Relaxed surfaces of NiF2S4W2 (P-3m1)

Miller indices refer to the conventional cell with roughly a = 3.1 Å, c = 17.2 Å. A slab's termination, or an adsorbate's site, needn't be the most stable one. Unless it was free, the lattice is the bulk crystal's, which may come from another functional.

A (0001) slab (8 F, 4 Ni, 16 S and 8 W atoms), relaxed in r2SCAN:
36
Lattice="5.4746 0 0 0.0001 6.323 0 0 0 28.7653" pbc="T T F"
S 0.915 1.578 7.37
S 3.652 3.159 7.37
S 0.915 4.739 7.37
S 3.652 6.32 7.37
W 4.565 1.578 8.937
W 1.827 3.159 8.937
W 4.565 4.739 8.937
W 1.827 6.32 8.937
S 0.915 1.578 10.503
S 3.652 3.159 10.503
S 0.915 4.74 10.503
S 3.652 6.32 10.503
F 4.564 1.584 13.471
F 1.826 3.158 13.471
F 4.564 4.746 13.471
F 1.826 6.319 13.471
Ni 0 0.005 14.383
Ni 2.737 1.576 14.383
Ni 0 3.167 14.383
Ni 2.737 4.737 14.383
F 0.911 1.584 15.295
F 3.648 3.158 15.295
F 0.911 4.746 15.295
F 3.648 6.319 15.295
S 1.822 0.003 18.263
S 4.56 1.583 18.263
S 1.822 3.164 18.263
S 4.56 4.745 18.263
W 3.647 0.003 19.828
W 0.91 1.584 19.828
W 3.647 3.164 19.828
W 0.91 4.745 19.828
S 1.823 0.003 21.395
S 4.56 1.584 21.395
S 1.823 3.164 21.395
S 4.56 4.745 21.395
